Relaxed structures from a DFT study of the reaction Hf-N + HF → Hf-F + H-N of one molecule with one Hf-N bond in amorphous Hf2Si2O5N2

They can include metastable forms, forms that only their symmetry keeps from distorting, and reference structures, such as a clean host or a free molecule. Many lattices were held, and may come from another functional. Learned potentials proposed many of the starting structures, and made any amorphous part.

A cell of the film with the gas or its products, at a minimum along the reaction's path (1 F, 1 H, 20 Hf, 20 N, 50 O and 20 Si atoms), relaxed in r2SCAN+rVV10:
112
Lattice="11.4538 0.45 -0.1206 0.4542 11.0337 -0.2322 -0.1188 -0.2239 11.1051" pbc="T T T"
O 1.941 6.804 -0.151
Si 10.381 0.823 -0.066
O 4.284 9.975 -0.137
N 7.433 10.113 -0.077
Hf 5.333 0.306 0.024
N 7.718 6.605 -0.019
N 4.561 7.027 0.175
Si 7.652 4.916 0.448
Hf 3.068 8.356 0.679
O 9.511 1.907 0.796
Hf 10.836 3.915 0.84
Si 6.146 6.845 0.787
Hf 2.268 0.954 0.881
O 0.608 8.595 0.94
O 0.242 0.192 1.011
O 3.003 4.279 1.286
O 4.173 1.371 1.36
O 8.827 4.339 1.421
N 6.267 5.218 1.406
O 11.599 5.555 1.397
Si 7.303 9.5 1.505
Hf 11.209 7.427 1.8
O 6.521 8.102 1.759
N 2.708 10.27 1.901
O 6.19 10.628 1.965
O 6.649 2.533 2.135
O 8.738 9.499 2.195
Hf 0.684 9.951 2.454
O 1.768 2.272 2.604
Hf 8.625 2.286 2.66
Si 2.829 3.586 2.72
O 1.65 7.11 2.681
O 10.528 3.501 2.971
O 4.13 8.441 3.037
Hf 6.062 4.307 3.183
O 10.943 9.06 3.247
Hf 5.475 1.235 3.283
O 4.321 3.112 3.277
Si 3.526 9.965 3.328
N 10.483 0.843 3.531
O 7.635 0.819 3.706
O 5.116 5.936 3.833
O 10.847 6.475 3.782
N 2.226 4.524 4.023
Hf 9.39 10.272 3.958
N 7.995 3.812 4.07
Hf 0.266 1.916 4.264
Si 4.555 7.374 4.29
N 3.912 0.166 4.36
Hf 9.738 4.884 4.378
N 2.109 9.669 4.397
Hf 1.401 6.358 4.451
H 1.395 10.345 4.705
O 8.176 8.977 4.812
O 5.683 8.185 5.062
O 5.948 2.505 5.169
N 3.156 7.282 5.241
O 2.097 2.389 5.544
N 10.633 3.436 5.566
Si 2.563 3.956 5.578
Si 2.397 8.652 5.837
Si 6.977 8.71 5.834
O 10.354 10.147 5.949
F 0.632 0.579 5.955
O 0.868 7.955 6.04
Hf 2.832 0.471 6.055
Hf 7.931 3.034 6.139
O 8.636 5.34 6.06
O 4.037 4.006 6.25
O 1.691 5.065 6.44
O 8.151 1.111 6.466
Si 5.067 2.808 6.527
O 6.546 10.106 6.506
O 9.996 7.5 6.671
Si 10.927 8.807 6.717
O 7.395 7.547 6.903
O 4.322 1.421 7.011
N 2.98 9.757 6.959
Si 8.693 6.598 7.118
Si 10.833 3.524 7.265
N 6.312 3 7.668
O 11.192 5.015 7.748
Hf 9.574 0.479 7.837
N 9.277 3.103 7.862
Hf 6.26 0.539 7.987
Si 1.19 5.253 8.044
O 0.604 2.198 8.07
O 11.079 9.509 8.185
O 0.852 6.774 8.404
N 8.764 5.879 8.655
N 8.457 10.973 8.67
O 5.39 10.516 8.886
Hf 3.421 9.978 8.986
Si 8.889 4.198 9.133
O 2.22 4.597 9.057
O 8.662 8.367 9.299
Si 6.043 3.229 9.414
N 10.737 1.075 9.505
Si 0.739 1.506 9.564
N 2.204 0.678 9.813
O 4.784 4.112 9.826
O 5.825 1.656 9.883
Si 8.564 9.857 9.93
Si 8.793 6.918 10.027
Hf 0.341 7.864 9.979
O 2.072 8.878 9.994
N 7.501 3.789 10.075
O 10.094 4.253 10.201
Hf 3.267 5.093 10.739
O 10.024 10.137 10.691
O 10.242 7.162 10.841
O 0.819 2.32 11.035

A cell of the film after the reaction (1 F, 1 H, 20 Hf, 20 N, 50 O and 20 Si atoms), relaxed in r2SCAN+rVV10:
112
Lattice="11.4538 0.45 -0.1206 0.4542 11.0337 -0.2322 -0.1188 -0.2239 11.1051" pbc="T T T"
Si 10.373 0.83 -0.099
O 1.94 6.786 -0.132
O 4.229 9.986 -0.081
N 7.445 10.128 -0.078
N 7.694 6.595 -0.039
Hf 5.304 0.279 0.088
N 4.553 7.037 0.192
Si 7.634 4.907 0.431
Hf 3.038 8.323 0.736
O 9.514 1.917 0.772
Hf 10.825 3.933 0.834
Si 6.145 6.853 0.789
Hf 2.249 0.941 0.891
O 0.228 0.181 0.983
O 0.557 8.585 0.953
O 3.017 4.273 1.299
O 4.149 1.363 1.401
O 8.809 4.335 1.408
N 6.252 5.217 1.392
O 11.564 5.584 1.403
Si 7.34 9.509 1.51
Hf 11.164 7.449 1.837
O 6.551 8.106 1.755
N 2.662 10.273 1.937
O 6.192 10.616 1.958
O 6.633 2.536 2.12
O 8.767 9.518 2.217
Hf 0.644 9.97 2.438
O 1.766 2.273 2.609
Hf 8.615 2.288 2.636
Si 2.841 3.574 2.731
O 1.641 7.122 2.68
O 10.522 3.514 2.962
O 4.117 8.442 3.025
Hf 6.066 4.303 3.168
Hf 5.478 1.223 3.297
O 4.332 3.107 3.301
O 10.948 9.086 3.289
Si 3.506 9.963 3.344
N 10.477 0.868 3.518
O 7.613 0.812 3.649
O 5.126 5.941 3.813
O 10.857 6.486 3.806
N 2.243 4.51 4.037
Hf 9.399 10.33 4.013
N 7.991 3.802 4.06
Hf 0.265 1.934 4.261
Si 4.569 7.375 4.277
N 3.909 0.153 4.369
Hf 9.734 4.894 4.376
Hf 1.423 6.347 4.448
N 2.131 9.673 4.458
H 1.331 10.275 4.699
O 8.201 8.982 4.815
O 5.702 8.197 5.031
O 5.973 2.414 5.188
N 3.182 7.27 5.241
O 2.099 2.369 5.546
N 10.658 3.48 5.559
Si 2.586 3.931 5.591
Si 6.991 8.716 5.818
Si 2.415 8.622 5.868
Hf 2.782 0.43 6.049
F 0.595 0.583 5.955
O 8.612 5.333 6.047
O 10.409 10.083 5.952
Hf 7.963 2.991 6.107
O 0.899 7.898 6.059
O 8.487 1.122 6.198
O 4.072 3.945 6.248
Si 5.079 2.725 6.533
O 1.731 5.041 6.465
O 6.565 10.125 6.479
O 10.004 7.46 6.679
Si 10.955 8.749 6.733
O 7.396 7.555 6.894
O 4.293 1.36 7.022
N 2.975 9.725 7.001
Si 8.68 6.585 7.111
Si 10.833 3.535 7.263
N 6.324 2.868 7.684
Hf 9.601 0.442 7.798
N 9.271 3.107 7.847
O 11.197 5.021 7.76
Hf 6.136 0.469 8.066
O 0.611 2.212 8.065
Si 1.205 5.235 8.058
O 11.084 9.468 8.197
O 0.88 6.761 8.416
N 8.743 5.872 8.65
N 8.437 10.973 8.601
O 5.356 10.434 8.944
Hf 3.366 9.952 9.031
Si 8.875 4.19 9.123
O 2.218 4.577 9.088
O 8.632 8.369 9.286
Si 6.037 3.178 9.42
N 10.741 1.075 9.472
Si 0.737 1.516 9.559
N 2.196 0.68 9.819
O 4.786 4.091 9.808
O 5.778 1.622 9.938
Si 8.548 9.872 9.891
Si 8.77 6.921 10.015
Hf 0.326 7.829 9.996
N 7.491 3.764 10.065
O 2.032 8.878 10.055
O 10.079 4.251 10.192
O 10.008 10.152 10.65
Hf 3.284 5.083 10.749
O 10.21 7.163 10.844
O 0.804 2.319 11.038

A cell of the film with the gas or its products, at a minimum along the reaction's path (1 F, 1 H, 20 Hf, 20 N, 50 O and 20 Si atoms), relaxed in r2SCAN+rVV10:
112
Lattice="11.4538 0.45 -0.1206 0.4542 11.0337 -0.2322 -0.1188 -0.2239 11.1051" pbc="T T T"
O 10.342 7.401 -0.246
O 4.336 9.885 -0.192
O 1.949 6.805 -0.143
N 7.462 10.026 -0.119
Hf 5.355 0.231 -0.022
Si 10.373 0.778 -0.02
N 7.707 6.568 0.009
N 4.579 6.966 0.252
Si 7.657 4.882 0.528
Hf 3.106 8.36 0.675
O 9.457 1.835 0.818
Hf 10.863 3.901 0.821
Hf 2.291 0.951 0.87
Si 6.159 6.807 0.886
O 0.653 8.593 1.003
O 0.231 0.205 1.075
O 4.213 1.353 1.3
O 2.942 4.281 1.34
O 8.877 4.291 1.435
O 11.548 5.564 1.398
Si 7.34 9.478 1.481
N 6.357 5.229 1.593
Hf 11.22 7.443 1.844
O 6.541 8.105 1.802
N 2.753 10.269 1.842
O 6.254 10.649 1.883
O 6.665 2.627 2.228
O 8.771 9.476 2.188
O 1.827 2.199 2.603
Hf 0.745 9.969 2.558
Hf 8.62 2.274 2.674
O 1.638 7.036 2.741
Si 2.826 3.562 2.759
O 10.629 3.436 2.922
O 4.097 8.461 2.973
Hf 5.509 1.248 3.222
O 4.317 3.111 3.304
O 10.972 9.076 3.29
Si 3.544 10.005 3.292
Hf 6.049 4.355 3.431
N 10.444 0.822 3.578
O 7.625 0.78 3.695
O 4.799 5.921 3.685
O 10.851 6.487 3.836
Hf 9.4 10.278 3.939
N 8.123 3.768 4.097
N 2.096 4.382 4.083
Hf 0.309 1.83 4.178
Si 4.43 7.378 4.211
N 4.097 0.082 4.315
Hf 9.87 4.782 4.343
N 2.127 10.018 4.391
Hf 1.4 6.313 4.519
O 8.207 8.92 4.811
O 5.687 8.029 4.987
O 5.934 2.502 5.151
N 3.054 7.432 5.197
O 1.986 2.172 5.603
N 10.765 3.325 5.551
Si 2.419 3.797 5.628
F 6.411 4.962 5.615
Si 6.943 8.669 5.719
Si 2.261 8.838 5.71
Hf 2.977 0.381 5.963
O 0.782 8.06 5.988
O 10.301 10.274 5.997
O 8.937 5.285 6.097
Hf 7.828 3.192 6.156
O 3.89 3.852 6.275
H 6.765 6.472 6.358
Si 5.063 2.796 6.526
O 1.641 5 6.471
O 7.956 1.194 6.569
O 6.556 9.924 6.598
O 7.338 7.227 6.688
O 9.916 7.65 6.732
Si 10.904 8.931 6.745
N 2.899 9.811 6.935
O 4.42 1.344 6.977
Si 10.838 3.467 7.249
Si 8.867 6.511 7.15
N 6.243 3.05 7.709
O 11.194 4.938 7.798
Hf 9.501 0.614 7.862
N 9.265 3.071 7.851
Hf 6.283 0.527 7.953
O 0.568 2.067 8.031
Si 1.171 5.228 8.092
O 11.115 9.552 8.22
O 0.788 6.745 8.418
N 8.755 5.836 8.68
N 8.459 10.954 8.684
O 5.37 10.492 8.842
Hf 3.409 9.957 8.951
O 2.229 4.589 9.082
Si 8.872 4.141 9.163
O 8.649 8.31 9.237
Si 6.024 3.197 9.453
N 10.697 1.086 9.56
Si 0.725 1.457 9.574
N 2.19 0.638 9.821
O 5.857 1.597 9.856
Si 8.595 9.802 9.9
O 4.77 4.042 9.957
Hf 0.344 7.874 10.012
O 2.079 8.864 9.987
N 7.489 3.761 10.123
Si 8.779 6.895 10.058
O 10.099 4.217 10.19
O 10.058 10.067 10.676
Hf 3.253 5.077 10.798
O 0.848 2.322 11.015

A cell of the film after the reaction (1 F, 1 H, 20 Hf, 20 N, 50 O and 20 Si atoms), relaxed in r2SCAN+rVV10:
112
Lattice="11.4538 0.45 -0.1206 0.4542 11.0337 -0.2322 -0.1188 -0.2239 11.1051" pbc="T T T"
O 10.387 7.359 -0.234
O 4.285 9.988 -0.156
N 7.435 10.04 -0.171
O 1.904 6.775 -0.069
Si 10.355 0.792 -0.014
N 7.725 6.58 -0.007
N 4.569 6.988 0.239
Si 7.683 4.903 0.531
Hf 3.078 8.353 0.719
Hf 2.316 0.923 0.834
O 9.446 1.847 0.83
Hf 10.879 3.883 0.816
Si 6.164 6.828 0.854
O 0.679 8.63 0.981
O 0.226 0.224 1.06
O 4.227 1.419 1.23
O 2.936 4.272 1.342
O 8.903 4.318 1.437
O 11.608 5.521 1.401
Si 7.319 9.511 1.436
N 6.372 5.26 1.579
Hf 11.322 7.417 1.797
O 6.528 8.139 1.755
O 6.251 10.7 1.833
N 2.746 10.283 1.855
O 8.746 9.537 2.141
O 6.689 2.648 2.236
O 1.839 2.173 2.596
Hf 0.74 9.996 2.551
Hf 8.653 2.275 2.699
O 1.719 7.07 2.727
Si 2.819 3.546 2.753
O 10.647 3.437 2.923
O 4.113 8.494 2.976
Hf 5.537 1.268 3.211
O 10.972 9.072 3.235
O 4.318 3.107 3.297
Si 3.554 10.034 3.3
Hf 6.028 4.387 3.403
N 10.441 0.837 3.583
O 4.681 5.89 3.608
O 7.629 0.796 3.737
O 10.918 6.513 3.798
Hf 9.387 10.237 3.907
N 8.174 3.791 4.079
N 2.059 4.372 4.06
Hf 0.332 1.831 4.18
Si 4.449 7.365 4.184
N 4.12 0.115 4.308
Hf 9.919 4.831 4.331
N 2.146 10.082 4.401
Hf 1.448 6.344 4.513
O 8.227 8.914 4.8
O 5.799 7.874 4.87
O 5.96 2.561 5.149
N 3.083 7.48 5.196
N 10.813 3.384 5.54
F 6.41 4.958 5.477
O 2.012 2.17 5.62
Si 2.385 3.804 5.603
Si 6.984 8.511 5.725
Si 2.279 8.887 5.699
Hf 3.062 0.412 5.987
O 0.792 8.137 5.966
O 10.258 10.337 6.033
Hf 7.828 3.364 6.087
O 8.933 5.341 6.07
O 3.869 3.892 6.208
O 6.421 9.854 6.426
Si 5.065 2.884 6.479
O 1.641 5.026 6.451
O 7.727 1.369 6.742
O 10.021 7.621 6.726
Si 10.903 8.971 6.746
O 7.43 7.408 6.843
N 2.942 9.848 6.92
O 4.548 1.432 7.019
Si 8.806 6.603 7.128
Si 10.86 3.493 7.239
H 5.931 4.599 7.648
N 6.115 3.585 7.694
N 9.271 3.111 7.809
O 11.259 4.923 7.847
Hf 6.261 0.29 7.87
Hf 9.434 0.714 7.852
O 0.543 2.027 8.004
Si 1.22 5.241 8.089
O 11.169 9.551 8.229
O 0.856 6.751 8.433
N 8.457 10.874 8.627
N 8.79 5.842 8.657
O 5.341 10.416 8.836
O 2.32 4.613 9.046
Hf 3.375 9.915 8.951
Si 8.893 4.167 9.142
O 8.745 8.299 9.27
Si 6.023 3.23 9.498
N 10.638 1.11 9.555
Si 0.694 1.439 9.555
O 5.863 1.609 9.647
N 2.146 0.597 9.78
Si 8.607 9.787 9.893
Hf 0.33 7.875 9.992
O 2.11 8.79 9.996
N 7.509 3.765 10.121
O 4.783 4.022 10.084
Si 8.823 6.87 10.051
O 10.105 4.204 10.189
O 10.043 10.086 10.694
Hf 3.236 5.091 10.824
Hf 5.226 0.047 11.032
O 0.858 2.31 10.985

A cell of the film with the gas or its products, at a minimum along the reaction's path (1 F, 1 H, 20 Hf, 20 N, 50 O and 20 Si atoms), relaxed in r2SCAN+rVV10:
112
Lattice="11.173 -0.1768 -0.0694 -0.1798 10.9036 -0.0753 -0.0705 -0.0753 11.4822" pbc="T T T"
Si 7.157 10.146 -0.081
O 7.688 0.828 0.113
O 3.34 8.573 0.208
O 9.606 6.149 0.463
O 4.872 4.868 0.619
Hf 9.799 8.283 0.7
N 5.806 7.542 0.772
O 0.646 4.621 0.931
O 4.17 0.142 1.014
N 6.654 3.257 1.057
Hf 3.904 6.635 1.115
O 10.342 10.174 1.057
Si 7.491 1.864 1.391
O 1.366 1.432 1.633
O 6.975 9.86 1.577
Si 6.784 8.247 1.904
O 8.995 2.078 2.008
O 0.115 7.583 1.987
Si 0.396 0.214 2.136
O 8.338 7.727 2.121
O 3.154 4.932 2.206
Hf 1.862 3.46 2.275
Hf 10.49 5.461 2.326
O 3.627 2.379 2.476
Hf 5.066 3.867 2.485
O 6.591 1.3 2.648
Hf 3.215 0.424 2.734
N 3.252 7.583 2.881
N 1.28 10.092 2.88
O 8.733 5.126 3.031
O 5.761 5.695 2.964
N 11.037 3.569 3.148
Si 9.986 2.264 3.245
O 10.796 0.779 3.373
N 6.256 8.284 3.537
Hf 1.361 8.043 3.564
Si 4.523 8.26 3.749
N 4.344 10.023 3.673
Hf 7.402 6.341 3.824
Hf 6.394 10.667 3.754
O 2.159 3.634 4.312
O 5.383 3.567 4.444
N 0.116 6.384 4.506
O 8.337 -0.079 4.649
O 10.726 8.745 4.621
O 9.397 2.36 4.771
N 2.642 0.86 4.875
Hf 0.579 10.697 4.963
Hf 0.113 4.288 5.327
O 8.767 6.997 5.272
Si 2.3 2.412 5.392
Si 10.339 7.37 5.415
O 4.296 7.917 5.354
O 1.958 9.211 5.369
O 5.75 0.808 5.541
Si 9.06 0.955 5.657
Hf 3.756 10.15 5.65
Si 5.643 4.402 5.767
N 6.768 5.691 5.754
O 0.792 2.498 6.003
N 10.43 0.232 6.315
O 4.33 5.357 6.328
O 3.264 2.968 6.566
O 1.696 5.16 6.586
O 8.025 1.552 6.741
O 5.495 9.448 6.73
Si 6.391 1.612 6.845
N 10.14 4.65 6.948
Hf 5.598 7.354 6.901
N 5.883 3.263 7.028
Si 3.122 4.505 7.014
Hf 8.393 5.91 7.168
N 10.316 7.397 7.194
O 3.571 0.04 7.583
O 7.563 7.813 7.79
Hf 0.536 6.136 7.949
Si 10.734 0.34 7.97
O 6.111 0.887 8.272
O 6.186 5.753 8.342
O 1.129 0.117 8.367
O 7.928 4.027 8.372
Si 6.29 4.101 8.468
O 3.23 4.537 8.615
O 1.858 7.518 8.562
Hf 4.999 10.111 8.563
O 10.555 1.764 8.67
O 4.971 8.028 8.685
O 9.59 10.204 8.653
Hf 9.902 3.539 8.802
Si 2.62 0.441 8.863
Hf 9.265 8.334 8.871
O 3.079 1.926 9.282
O 8.99 6.213 9.377
N 0.357 4.869 9.546
Si 3.602 3.396 9.735
N 5.367 3.548 9.847
N 2.99 10.163 9.877
Hf 6.195 7.427 10.254
Hf 1.71 8.312 10.28
H 2.79 6.234 10.375
F 4.489 6.365 10.364
O 10.869 8.191 10.392
N 5.601 9.748 10.595
O 9.156 3.782 10.672
Si 8.758 5.321 10.752
N 8.057 8.733 10.787
O 7.098 5.417 10.907
O 2.549 3.734 10.957
Si 1.284 4.859 10.958
N 2.103 6.364 11.142
Si 6.042 4.154 11.318
Si 4 9.902 11.262

A cell of the film after the reaction (1 F, 1 H, 20 Hf, 20 N, 50 O and 20 Si atoms), relaxed in r2SCAN+rVV10:
112
Lattice="11.173 -0.1768 -0.0694 -0.1798 10.9036 -0.0753 -0.0705 -0.0753 11.4822" pbc="T T T"
Si 7.163 10.127 -0.09
O 7.702 0.81 0.102
O 3.322 8.621 0.237
O 9.63 6.139 0.456
O 4.913 4.894 0.615
H 1.294 6.857 0.696
Hf 9.798 8.275 0.678
N 5.786 7.539 0.779
O 0.629 4.538 0.925
O 4.199 0.181 1.005
N 6.661 3.239 1.052
Hf 3.882 6.625 1.087
O 10.344 10.156 1.061
Si 7.504 1.846 1.382
O 1.374 1.415 1.633
O 6.986 9.843 1.568
Si 6.785 8.233 1.899
O 9.009 2.069 1.995
O 0.118 7.559 1.994
Si 0.403 0.195 2.136
O 8.338 7.706 2.104
O 3.157 4.915 2.181
Hf 1.861 3.44 2.279
Hf 10.48 5.431 2.338
O 3.634 2.373 2.482
Hf 5.072 3.865 2.477
O 6.614 1.278 2.642
Hf 3.224 0.412 2.726
N 3.25 7.568 2.88
N 1.289 10.076 2.878
O 8.723 5.107 3.026
O 5.764 5.683 2.986
Si 9.985 2.243 3.248
N 11.036 3.55 3.163
O 10.801 0.761 3.372
N 6.262 8.273 3.533
Hf 1.373 8.037 3.58
Si 4.526 8.246 3.743
N 4.35 10.01 3.668
Hf 7.406 6.337 3.828
Hf 6.4 10.653 3.752
O 2.17 3.63 4.312
O 5.436 3.539 4.426
N 0.123 6.368 4.503
O 10.74 8.737 4.619
O 8.337 -0.118 4.663
O 9.383 2.327 4.767
N 2.653 0.849 4.859
Hf 0.587 10.696 4.966
Hf 0.129 4.275 5.33
O 8.787 6.986 5.262
Si 2.311 2.397 5.38
Si 10.358 7.362 5.413
O 4.306 7.912 5.351
O 1.967 9.207 5.377
O 5.753 0.8 5.54
Si 9.058 0.928 5.662
Si 5.67 4.386 5.747
Hf 3.769 10.148 5.65
N 6.79 5.68 5.763
O 0.8 2.469 5.985
N 10.434 0.214 6.321
O 4.344 5.341 6.268
O 3.276 2.95 6.552
O 1.712 5.144 6.565
O 8.026 1.53 6.746
O 5.498 9.447 6.731
Si 6.393 1.605 6.847
N 10.162 4.639 6.948
Hf 5.613 7.349 6.899
N 5.893 3.261 7.024
Si 3.147 4.497 6.975
Hf 8.427 5.906 7.155
N 10.345 7.388 7.19
O 3.582 0.071 7.576
O 7.584 7.799 7.759
Hf 0.572 6.126 7.942
Si 10.742 0.341 7.974
O 6.112 0.889 8.279
O 1.143 0.144 8.371
O 7.934 4.055 8.358
O 6.135 5.761 8.367
Si 6.293 4.112 8.46
O 3.272 4.551 8.568
O 1.932 7.447 8.568
Hf 5.001 10.112 8.566
O 10.541 1.771 8.659
O 4.969 8.028 8.674
O 9.611 10.197 8.664
Hf 9.915 3.553 8.809
Si 2.637 0.475 8.863
Hf 9.274 8.327 8.868
O 3.063 1.965 9.311
O 9.015 6.207 9.367
N 0.383 4.885 9.552
Si 3.619 3.444 9.716
N 5.381 3.557 9.844
N 3.017 10.185 9.864
Hf 1.762 8.296 10.25
Hf 6.127 7.396 10.265
F 4.295 6.47 10.409
O 10.902 8.2 10.377
N 5.602 9.734 10.595
O 9.147 3.784 10.666
Si 8.765 5.328 10.745
N 8.055 8.705 10.774
O 2.606 3.866 10.938
O 7.105 5.426 10.905
Si 1.289 4.903 10.977
Si 6.063 4.146 11.316
Si 4.005 9.926 11.265
N 1.861 6.485 11.418

A cell of the film after the reaction (1 F, 1 H, 20 Hf, 20 N, 50 O and 20 Si atoms), relaxed in r2SCAN+rVV10:
112
Lattice="11.4538 0.45 -0.1206 0.4542 11.0337 -0.2322 -0.1188 -0.2239 11.1051" pbc="T T T"
N 7.483 10.064 -0.22
O 0.932 2.557 -0.054
Si 10.404 0.799 -0.007
N 7.737 6.596 -0.009
N 4.563 6.972 0.185
Si 7.671 4.91 0.499
Hf 3.106 8.387 0.623
O 9.499 1.913 0.731
Si 6.15 6.828 0.794
Hf 2.279 0.978 0.935
Hf 10.852 3.921 0.9
O 0.633 8.616 0.99
O 0.244 0.211 1.081
O 4.218 1.325 1.283
O 2.941 4.266 1.331
O 11.567 5.578 1.432
Si 7.353 9.472 1.369
O 8.863 4.338 1.465
N 6.306 5.237 1.478
O 6.518 8.127 1.703
Hf 11.194 7.47 1.83
N 2.778 10.238 1.818
O 6.259 10.632 1.788
O 6.673 2.583 2.126
O 8.793 9.454 2.059
O 1.777 2.203 2.629
Hf 0.727 9.973 2.575
Hf 8.629 2.265 2.67
O 1.612 7.066 2.728
Si 2.796 3.546 2.76
O 10.57 3.421 3.022
O 4.132 8.409 3.007
Hf 5.493 1.2 3.14
Hf 6.043 4.293 3.249
O 4.308 3.07 3.253
O 10.945 9.076 3.269
Si 3.564 9.959 3.277
N 10.335 0.805 3.51
O 7.563 0.77 3.652
O 10.812 6.508 3.809
O 5.037 5.912 3.898
Hf 9.3 10.198 3.88
N 8.029 3.793 4.066
N 2.168 4.434 4.081
N 4.098 0.084 4.272
Hf 9.77 4.871 4.343
Si 4.477 7.374 4.306
Hf 0.143 1.751 4.437
N 2.138 10.007 4.363
Hf 1.376 6.322 4.499
O 8.055 8.83 4.612
O 5.963 2.754 5.168
N 3.028 7.403 5.191
O 5.57 8.152 5.166
O 1.994 2.215 5.605
N 10.676 3.531 5.607
Si 2.438 3.833 5.628
Si 2.259 8.833 5.696
Si 6.963 8.652 5.772
Hf 2.976 0.398 5.923
O 0.767 8.075 5.933
O 10.072 10.05 5.928
O 8.635 5.306 6.066
F 11.265 1.07 6.202
Hf 7.896 3.163 6.152
O 3.887 3.911 6.337
O 8.069 1.202 6.422
O 6.665 10.08 6.448
Si 5.073 2.859 6.543
O 1.612 5.001 6.465
O 10.021 7.442 6.699
Si 10.852 8.817 6.685
O 4.452 1.381 6.904
O 7.421 7.521 6.864
N 2.914 9.822 6.912
Si 8.7 6.565 7.129
Si 10.843 3.564 7.312
Hf 9.577 0.568 7.616
N 6.295 3.09 7.696
O 11.157 5.052 7.84
Hf 6.316 0.531 7.916
N 9.307 3.056 7.898
O 0.656 2.306 8.142
Si 1.174 5.267 8.079
O 11.118 9.561 8.113
O 0.885 6.81 8.38
N 8.538 10.997 8.584
N 8.74 5.834 8.667
O 5.387 10.505 8.764
Hf 3.423 9.985 8.921
H 11.793 11.068 9.035
O 2.213 4.61 9.084
Si 8.883 4.159 9.176
O 8.77 8.334 9.23
Si 6.042 3.209 9.448
N 10.913 0.951 9.493
Si 0.882 1.587 9.579
N 2.293 0.71 9.847
O 5.865 1.609 9.834
Si 8.631 9.851 9.806
O 4.763 4.037 9.921
Si 8.812 6.899 10.023
Hf 0.353 7.845 9.995
O 2.016 8.972 9.978
N 7.497 3.766 10.129
O 10.093 4.198 10.237
O 10.087 10.124 10.617
Hf 3.256 5.072 10.78
O 10.259 7.147 10.845
O 4.263 9.599 10.828
O 1.828 6.613 10.923
Hf 5.233 0.012 11.021

A cell of the film after the reaction (1 F, 1 H, 20 Hf, 20 N, 50 O and 20 Si atoms), relaxed in r2SCAN+rVV10:
112
Lattice="11.4538 0.45 -0.1206 0.4542 11.0337 -0.2322 -0.1188 -0.2239 11.1051" pbc="T T T"
O 10.351 7.367 -0.227
O 4.312 9.897 -0.192
Hf 5.338 0.233 -0.056
O 1.922 6.783 -0.127
N 7.439 10.025 -0.147
Si 10.354 0.763 -0.039
N 7.7 6.553 0.022
N 4.562 6.953 0.258
Si 7.622 4.867 0.521
Hf 3.082 8.342 0.681
O 9.422 1.806 0.809
Hf 10.855 3.895 0.834
Hf 2.284 0.929 0.854
Si 6.146 6.803 0.89
O 0.644 8.602 0.983
O 0.206 0.206 1.06
O 4.202 1.357 1.278
O 2.913 4.26 1.324
O 8.847 4.269 1.43
O 11.554 5.542 1.423
Si 7.325 9.477 1.456
N 6.345 5.226 1.621
Hf 11.251 7.44 1.822
O 6.523 8.111 1.787
N 2.726 10.261 1.833
O 6.251 10.655 1.863
O 8.76 9.479 2.155
O 6.67 2.627 2.272
Hf 0.721 9.974 2.543
O 1.774 2.181 2.586
Hf 8.652 2.192 2.656
Si 2.764 3.544 2.74
O 1.672 7.056 2.715
O 10.598 3.468 2.96
O 4.096 8.484 2.976
H 8.185 4.435 3.097
Hf 5.504 1.235 3.208
O 4.253 3.087 3.295
O 10.962 9.059 3.264
Si 3.521 10.017 3.286
Hf 5.894 4.361 3.456
N 10.412 0.833 3.551
O 4.673 5.926 3.646
O 7.632 0.768 3.702
O 10.91 6.499 3.862
Hf 9.365 10.22 3.94
N 8.162 3.879 3.992
N 2.044 4.364 4.067
Hf 0.284 1.825 4.174
Si 4.442 7.406 4.218
N 4.065 0.107 4.295
N 2.099 10.042 4.382
Hf 9.976 4.853 4.479
Hf 1.462 6.34 4.504
O 8.178 8.919 4.803
O 5.735 7.98 4.95
O 5.932 2.484 5.122
N 3.066 7.479 5.205
F 6.35 4.868 5.492
O 1.958 2.17 5.602
N 10.749 3.311 5.586
Si 2.39 3.79 5.612
Si 2.24 8.868 5.706
Si 6.951 8.601 5.787
Hf 2.979 0.395 5.962
O 0.781 8.063 5.968
O 10.278 10.241 5.987
O 8.847 5.302 6.107
Hf 7.788 3.258 6.176
O 3.876 3.861 6.215
Si 5.055 2.82 6.495
O 1.625 5.001 6.455
O 6.478 9.986 6.468
O 7.958 1.243 6.551
O 9.986 7.55 6.71
Si 10.884 8.885 6.73
O 7.394 7.454 6.866
N 2.869 9.842 6.931
O 4.404 1.386 6.979
Si 8.73 6.59 7.151
Si 10.82 3.458 7.286
N 6.238 3.111 7.673
Hf 9.477 0.594 7.834
O 11.201 4.925 7.815
Hf 6.256 0.488 7.89
N 9.234 3.087 7.855
O 0.553 2.05 8.037
Si 1.172 5.225 8.084
O 11.1 9.529 8.202
O 0.812 6.743 8.416
N 8.431 10.913 8.635
N 8.75 5.837 8.679
O 5.351 10.471 8.814
Hf 3.389 9.936 8.943
O 2.238 4.582 9.062
Si 8.852 4.163 9.165
O 8.693 8.293 9.267
Si 6.008 3.196 9.43
N 10.667 1.075 9.543
Si 0.702 1.437 9.574
N 2.165 0.615 9.816
O 5.834 1.592 9.802
Si 8.578 9.79 9.878
O 4.757 4.031 9.955
Hf 0.319 7.865 9.992
O 2.07 8.831 9.979
N 7.466 3.751 10.119
Si 8.782 6.869 10.065
O 10.071 4.206 10.212
O 10.035 10.063 10.664
Hf 3.239 5.068 10.789
O 0.823 2.308 11.01
